Relaxed structures from a DFT study of the aqueous cleavage of the Ge-F bond of [GeF4-F]⁻ by water (helped by HF); 3 further explicit waters

They can include metastable forms and fragments. Learned potentials proposed many of the starting structures.

The reactants' complex (6 F, 1 Ge, 9 H and 4 O atoms, charge -1, singlet), relaxed in B3LYP-D4 in a continuum of water:
20
pbc="F F F"
F 0.097 3.793 -1.141
Ge 0.137 2.121 -0.603
F -1.114 2.444 0.658
F 1.299 1.712 0.668
F -0.953 0.965 -1.362
F 1.394 1.709 -1.839
O 1.833 -1.059 -1.979
F -2.001 -1.98 -0.161
O -2.064 0.002 1.821
O 0.618 -0.618 2.226
O 0.374 -2.183 0.024
H 0.874 -1.759 -0.722
H 1.558 -1.368 -2.857
H 1.71 -0.089 -2.005
H -2.176 -0.629 1.082
H -1.898 0.864 1.395
H 1.042 0.185 1.875
H -0.345 -0.395 2.209
H -0.96 -2.073 -0.123
H 0.576 -1.641 0.835

The products' complex (6 F, 1 Ge, 9 H and 4 O atoms, charge -1, singlet), relaxed in B3LYP-D4 in a continuum of water:
20
pbc="F F F"
F -1.487 -0.567 1.368
Ge -1.128 1.19 1.692
F -0.728 2.912 2.097
F -2.384 1.186 2.937
F 0.502 0.713 2.24
F -0.686 -1.825 -2.459
O 0.079 -2.459 0.12
F 2.416 0.503 -1.41
O -1.487 1.577 -0.015
O -0.175 0.494 -2.158
O 2.132 -0.808 0.56
H -0.181 -2.367 -0.821
H -0.551 -1.88 0.595
H -0.654 0.849 -1.368
H 1.429 -1.492 0.356
H -1.421 2.536 -0.163
H -0.475 -0.814 -2.333
H 0.783 0.559 -1.934
H 1.709 -0.235 1.231
H 2.306 -0.074 -0.534

An intermediate (6 F, 1 Ge, 9 H and 4 O atoms, charge -1, singlet), relaxed in B3LYP-D4 in a continuum of water:
20
pbc="F F F"
F -2.219 -0.458 -1.912
Ge -1.243 -1.586 -0.88
F -0.144 -2.583 0.167
F -2.653 -2.689 -0.609
F -0.717 -2.52 -2.345
F -1.718 -0.6 0.613
O 0.193 0.5 2.121
F 0.11 2.801 1.485
O 0.272 -0.36 -1.167
O 2.283 -0.488 0.622
O -0.242 2.199 -1.155
H 0.152 1.8 1.789
H -0.542 0.067 1.623
H -0.158 2.51 -0.226
H 0.039 0.628 -1.163
H 1.033 -0.478 -0.534
H 3.03 0.103 0.434
H 2.678 -1.352 0.826
H 1.011 0.131 1.71
H -1.165 2.373 -1.399

An intermediate (6 F, 1 Ge, 9 H and 4 O atoms, charge -1, singlet), relaxed in B3LYP-D4 in a continuum of water:
20
pbc="F F F"
F 1.743 3.006 -1.246
Ge 0.291 1.936 -1.034
F -0.578 3.212 -0.08
F 1.074 1.309 0.551
F -0.408 2.547 -2.6
F 1.156 0.577 -1.947
O -1.055 -1.481 2.466
F -2.302 0.559 1.307
O -1.19 0.788 -0.762
O 1.116 -1.161 1.188
O 0.94 -2.005 -1.215
H 1.066 -1.12 -1.629
H -1.515 -2.308 2.253
H -1.613 -0.758 2.084
H -1.039 -0.096 -1.131
H -1.778 0.675 0.366
H 1.124 -0.174 0.988
H 0.236 -1.349 1.707
H 1.054 -1.608 0.262
H 1.679 -2.551 -1.528

An intermediate (6 F, 1 Ge, 9 H and 4 O atoms, charge -1, singlet), relaxed in B3LYP-D4 in a continuum of water:
20
pbc="F F F"
F 2.831 -2.31 -0.215
Ge 1.043 -2.074 0.006
F -0.767 -1.776 0.225
F 0.673 -3.327 -1.256
F 0.997 -3.324 1.324
F 1.371 -0.766 1.268
O -0.832 0.906 -2.142
F 1.065 -0.769 -1.299
O -2.122 0.162 1.461
O -1.059 2.071 0.128
O 1.323 1.892 1.053
H -1.551 1.354 0.681
H -0.45 1.449 -2.849
H -0.136 0.248 -1.907
H -1.654 -0.606 1.054
H -3.064 0.021 1.275
H -0.995 1.678 -0.821
H -0.094 2.072 0.489
H 1.422 0.911 1.104
H 1.998 2.189 0.423
